Relaxed crystal structures

Th4PdAg (I422), relaxed in r2SCAN:
{"group": "I422", "cell": {"a": 7.468, "c": 5.868}, "sites": [["Th", "8j", 0.342, 0.842, 0.25], ["Pd", "2a", 0, 0, 0], ["Ag", "2b", 0, 0, 0.5]]}

ThPd2 (I4/mmm), relaxed in PBE:
{"group": "I4/mmm", "cell": {"a": 4.172, "c": 14.626}, "sites": [["Th", "4e", 0, 0, 0.1538], ["Pd", "4e", 0, 0, 0.3653], ["Pd", "4c", 0, 0.5, 0]]}

ThPdAg (I4/mmm), relaxed in PBE:
{"group": "I4/mmm", "cell": {"a": 4.038, "c": 16.385}, "sites": [["Th", "4e", 0, 0, 0.1761], ["Pd", "4e", 0, 0, 0.3761], ["Ag", "4c", 0, 0.5, 0]]}

ThPd2 (Cmcm), relaxed in r2SCAN:
{"group": "Cmcm", "cell": {"a": 4.18, "b": 10.317, "c": 5.767}, "sites": [["Th", "4c", 0, 0.3333, 0.25], ["Pd", "4c", 0, 0.6274, 0.25], ["Pd", "4a", 0, 0, 0]]}

ThPd2 (I4/mmm), relaxed in r2SCAN:
{"group": "I4/mmm", "cell": {"a": 4.148, "c": 14.6}, "sites": [["Th", "4e", 0, 0, 0.1534], ["Pd", "4e", 0, 0, 0.3663], ["Pd", "4c", 0, 0.5, 0]]}

Th2Ag (I4/mcm), relaxed in r2SCAN:
{"group": "I4/mcm", "cell": {"a": 7.612, "c": 5.801}, "sites": [["Th", "8h", 0.1545, 0.6545, 0], ["Ag", "4a", 0, 0, 0.25]]}
